Relaxed structures: Mo(110) on MgWO4(010) (wolframite structure)

The metal film is strained to fit the substrate, and the learned potential PET-MAD placed it. DFT then relaxed the substrate's upper half and the film's two nearest planes, with the rest of the film rigid.

The interface (12 Mg, 40 Mo, 48 O and 12 W atoms), relaxed in r2SCAN+rVV10:
112
Lattice="-4.9488 4.6683 0 -4.8342 -9.3366 0 0 0 29.8122" pbc="T T F"
O -5.2 -5.864 5.5
O -6.975 -3.45 5.506
O -2.065 -3.45 5.506
O -5.238 -1.196 5.5
O -2.103 1.219 5.506
O -5.277 3.473 5.5
Mg -8.542 -4.656 6.029
Mg -3.631 -4.656 6.029
Mg -3.67 0.012 6.029
W -6.07 -6.986 6.571
W -6.108 -2.318 6.571
W -6.146 2.351 6.571
O -4.56 -8.025 7.076
O -7.585 -5.964 7.076
O -4.599 -3.357 7.076
O -7.623 -1.295 7.076
O -2.712 -1.295 7.076
O -4.637 1.311 7.076
O -5.154 -5.981 8.261
O -7.042 -3.351 8.265
O -2.131 -3.351 8.265
O -5.192 -1.312 8.261
O -2.169 1.317 8.265
O -5.231 3.356 8.261
W -8.571 -2.337 8.715
W -3.661 -2.337 8.715
W -3.699 2.331 8.715
Mg -6.1 -4.668 9.537
Mg -6.138 0 9.537
Mg -1.228 0 9.537
O -4.358 -8.203 9.819
O -7.804 -5.802 9.819
O -4.396 -3.535 9.819
O -7.842 -1.134 9.819
O -2.931 -1.134 9.819
O -4.434 1.133 9.819
O -5.357 -5.797 11.194
O -6.865 -3.53 11.18
O -1.932 -3.539 11.198
O -5.374 -1.135 11.181
O -2.005 1.151 11.19
O -5.401 3.518 11.189
Mg -8.564 -4.669 11.46
Mg -3.646 -4.667 11.464
Mg -3.677 0.004 11.464
W -6.129 -6.973 12.301
W -6.121 -2.332 12.283
W -6.11 2.307 12.304
O -4.587 -8.049 12.726
O -2.704 -1.283 12.727
O -7.64 -5.958 12.786
O -4.584 -3.357 12.753
O -7.657 -1.305 12.751
O -4.6 1.299 12.796
O -5.178 -5.964 13.914
O -7.024 -3.382 13.903
O -2.112 -3.363 13.92
O -5.218 -1.276 13.903
O -2.18 1.33 13.965
O -5.228 3.356 13.962
W -3.668 -7.073 14.287
W -3.627 -2.255 14.287
W -3.698 2.354 14.46
Mg -5.971 -4.573 15.053
Mg -6.277 -0.093 15.055
Mg -1.233 0.006 15.06
O -4.457 -8.154 15.522
O -2.843 -1.169 15.522
O -4.36 -3.313 15.598
O -7.883 -1.346 15.598
O -7.694 -5.867 15.688
O -4.521 1.262 15.725
Mo -4.838 -8.376 17.601
Mo -7.367 -4.775 17.613
Mo -4.944 -2.807 17.613
Mo -7.308 -1.851 17.615
Mo -2.466 -0.952 17.6
Mo -4.886 0.116 17.615
Mo -2.414 1.846 17.712
Mo -5.007 2.824 17.706
Mo -4.853 -5.599 17.808
Mo -2.456 -3.729 17.804
Mo -6.092 -6.537 19.832
Mo -8.565 -5.584 19.831
Mo -6.12 -3.712 19.847
Mo -8.553 -2.824 19.835
Mo -3.701 -1.834 19.835
Mo -6.135 -0.945 19.847
Mo -3.689 0.927 19.833
Mo -6.163 1.88 19.831
Mo -3.653 -4.662 19.87
Mo -1.236 0.005 19.872
Mo -4.85 -8.397 22.086
Mo -4.873 -5.596 22.086
Mo -7.336 -4.662 22.086
Mo -2.433 -3.728 22.086
Mo -4.896 -2.795 22.086
Mo -7.359 -1.861 22.086
Mo -2.456 -0.927 22.086
Mo -4.919 0.006 22.086
Mo -2.479 1.873 22.086
Mo -4.942 2.807 22.086
Mo -6.093 -6.529 24.309
Mo -8.556 -5.596 24.309
Mo -3.653 -4.662 24.309
Mo -6.116 -3.728 24.309
Mo -8.579 -2.795 24.309
Mo -3.676 -1.861 24.309
Mo -6.139 -0.927 24.309
Mo -1.236 0.006 24.309
Mo -3.699 0.94 24.309
Mo -6.162 1.873 24.309

The substrate's slab alone (12 Mg, 48 O and 12 W atoms), relaxed in r2SCAN+rVV10:
72
Lattice="-4.9488 4.6683 0 -4.8342 -9.3366 0 0 0 29.8122" pbc="T T F"
O -5.2 -5.864 5.5
O -6.975 -3.45 5.506
O -2.065 -3.45 5.506
O -5.238 -1.196 5.5
O -2.103 1.219 5.506
O -5.277 3.473 5.5
Mg -8.542 -4.656 6.029
Mg -3.631 -4.656 6.029
Mg -3.67 0.012 6.029
W -6.07 -6.986 6.571
W -6.108 -2.318 6.571
W -6.146 2.351 6.571
O -4.56 -8.025 7.076
O -7.585 -5.964 7.076
O -4.599 -3.357 7.076
O -7.623 -1.295 7.076
O -2.712 -1.295 7.076
O -4.637 1.311 7.076
O -5.154 -5.981 8.261
O -7.042 -3.351 8.265
O -2.131 -3.351 8.265
O -5.192 -1.312 8.261
O -2.169 1.317 8.265
O -5.231 3.356 8.261
W -8.571 -2.337 8.715
W -3.661 -2.337 8.715
W -3.699 2.331 8.715
Mg -6.1 -4.668 9.537
Mg -6.138 0 9.537
Mg -1.228 0 9.537
O -4.358 -8.203 9.819
O -7.804 -5.802 9.819
O -4.396 -3.535 9.819
O -7.842 -1.134 9.819
O -2.931 -1.134 9.819
O -4.434 1.133 9.819
O -5.348 -5.802 11.195
O -6.852 -3.535 11.195
O -1.941 -3.535 11.195
O -5.387 -1.133 11.195
O -1.979 1.134 11.195
O -5.425 3.535 11.195
Mg -8.555 -4.668 11.476
Mg -3.645 -4.668 11.476
Mg -3.683 0 11.476
W -6.082 -7.001 12.298
W -6.12 -2.333 12.298
W -1.209 -2.333 12.298
O -4.55 -8.023 12.75
O -7.612 -5.984 12.748
O -4.589 -3.355 12.75
O -7.65 -1.316 12.748
O -2.739 -1.316 12.748
O -4.627 1.313 12.75
O -5.14 -5.976 13.936
O -7.066 -3.369 13.937
O -2.156 -3.369 13.937
O -5.178 -1.308 13.936
O -2.194 1.3 13.937
O -5.216 3.36 13.936
W -3.63 -7.011 14.442
W -3.668 -2.343 14.442
W -3.707 2.326 14.442
Mg -6.106 -4.675 14.98
Mg -6.144 -0.006 14.98
Mg -1.233 -0.006 14.98
O -4.499 -8.135 15.508
O -7.672 -5.882 15.505
O -4.538 -3.467 15.508
O -7.71 -1.213 15.505
O -2.8 -1.214 15.505
O -4.576 1.201 15.508

The strained film alone (40 Mo atoms), relaxed in r2SCAN+rVV10:
40
Lattice="-4.9488 4.6683 0 -4.8342 -9.3366 0 0 0 29.8122" pbc="T T F"
Mo -5.531 -8.446 17.839
Mo -5.554 -5.646 17.839
Mo -8.017 -4.712 17.839
Mo -3.114 -3.778 17.839
Mo -5.577 -2.845 17.839
Mo -8.04 -1.911 17.839
Mo -3.137 -0.977 17.839
Mo -5.6 -0.044 17.839
Mo -3.16 1.824 17.839
Mo -5.623 2.757 17.839
Mo -4.316 -7.516 19.984
Mo -6.779 -6.583 19.984
Mo -4.339 -4.715 19.984
Mo -6.801 -3.782 19.984
Mo -1.899 -2.848 19.984
Mo -4.361 -1.914 19.984
Mo -6.824 -0.981 19.984
Mo -1.921 -0.047 19.984
Mo -4.384 0.887 19.984
Mo -4.407 3.688 19.984
Mo -5.534 -8.448 22.214
Mo -5.557 -5.647 22.214
Mo -8.02 -4.714 22.214
Mo -3.117 -3.78 22.214
Mo -5.58 -2.846 22.214
Mo -8.043 -1.913 22.214
Mo -3.14 -0.979 22.214
Mo -5.603 -0.046 22.214
Mo -3.163 1.822 22.214
Mo -5.625 2.755 22.214
Mo -4.314 -7.515 24.437
Mo -6.777 -6.581 24.437
Mo -4.337 -4.714 24.437
Mo -6.8 -3.78 24.437
Mo -1.897 -2.847 24.437
Mo -4.36 -1.913 24.437
Mo -6.822 -0.979 24.437
Mo -1.92 -0.046 24.437
Mo -4.383 0.888 24.437
Mo -4.405 3.689 24.437
